Relaxed crystal structures

ZrTa2 (I4/mmm), relaxed in r2SCAN+rVV10:
{"group": "I4/mmm", "cell": {"a": 3.374, "c": 10.303}, "sites": [["Zr", "2a", 0, 0, 0], ["Ta", "4e", 0, 0, 0.3185]]}

ScZrTc (P4/nmm), relaxed in r2SCAN+rVV10:
{"group": "P4/nmm", "origin": 2, "cell": {"a": 3.311, "c": 10.845}, "sites": [["Zr", "2c", 0.25, 0.25, 0.1047], ["Tc", "2c", 0.25, 0.25, 0.7589], ["Sc", "2c", 0.25, 0.25, 0.3848]]}

ScZrTc (I4mm), relaxed in r2SCAN+rVV10:
{"group": "I4mm", "cell": {"a": 3.32, "c": 10.791}, "sites": [["Tc", "2a", 0, 0, 0], ["Zr", "2a", 0, 0, 0.3675], ["Sc", "2a", 0, 0, 0.6479]]}

ScZrRe (I4mm), relaxed in r2SCAN+rVV10:
{"group": "I4mm", "cell": {"a": 3.318, "c": 11.075}, "sites": [["Re", "2a", 0, 0, 0], ["Zr", "2a", 0, 0, 0.3694], ["Sc", "2a", 0, 0, 0.6438]]}

Zr5Os (C2/m), relaxed in r2SCAN+rVV10:
{"group": "C2/m", "cell": {"a": 11.041, "b": 3.304, "c": 7.357, "beta": 110.02}, "sites": [["Os", "2a", 0, 0, 0], ["Zr", "2c", 0, 0, 0.5], ["Zr", "4i", 0.666, 0, 0.31], ["Zr", "4i", 0.6467, 0, 0.8555]]}

Zr5Ru (P4/mmm), relaxed in r2SCAN+rVV10:
{"group": "P4/mmm", "cell": {"a": 3.261, "c": 11.871}, "sites": [["Ru", "1a", 0, 0, 0], ["Zr", "2h", 0.5, 0.5, 0.1358], ["Zr", "2g", 0, 0, 0.3151], ["Zr", "1d", 0.5, 0.5, 0.5]]}

ScZrTc (P4/mmm), relaxed in r2SCAN+rVV10:
{"group": "P4/mmm", "cell": {"a": 3.33, "c": 10.593}, "sites": [["Sc", "1a", 0, 0, 0], ["Tc", "2h", 0.5, 0.5, 0.163], ["Zr", "2g", 0, 0, 0.2918], ["Sc", "1d", 0.5, 0.5, 0.5]]}

Zr5Os (Pmmn), relaxed in r2SCAN+rVV10:
{"group": "Pmmn", "origin": 2, "cell": {"a": 3.301, "b": 10.384, "c": 7.347}, "sites": [["Os", "2a", 0.25, 0.25, 0.1377], ["Zr", "2a", 0.25, 0.25, 0.623], ["Zr", "4e", 0.25, 0.6002, 0.0921], ["Zr", "4e", 0.25, 0.5872, 0.6472]]}

Zr5Os (Cmcm), relaxed in r2SCAN+rVV10:
{"group": "Cmcm", "cell": {"a": 3.282, "b": 10.978, "c": 14.438}, "sites": [["Os", "4c", 0, 0.0227, 0.25], ["Zr", "4c", 0, 0.72, 0.25], ["Zr", "8f", 0, 0.4255, 0.1218], ["Zr", "8f", 0, 0.1556, 0.0587]]}
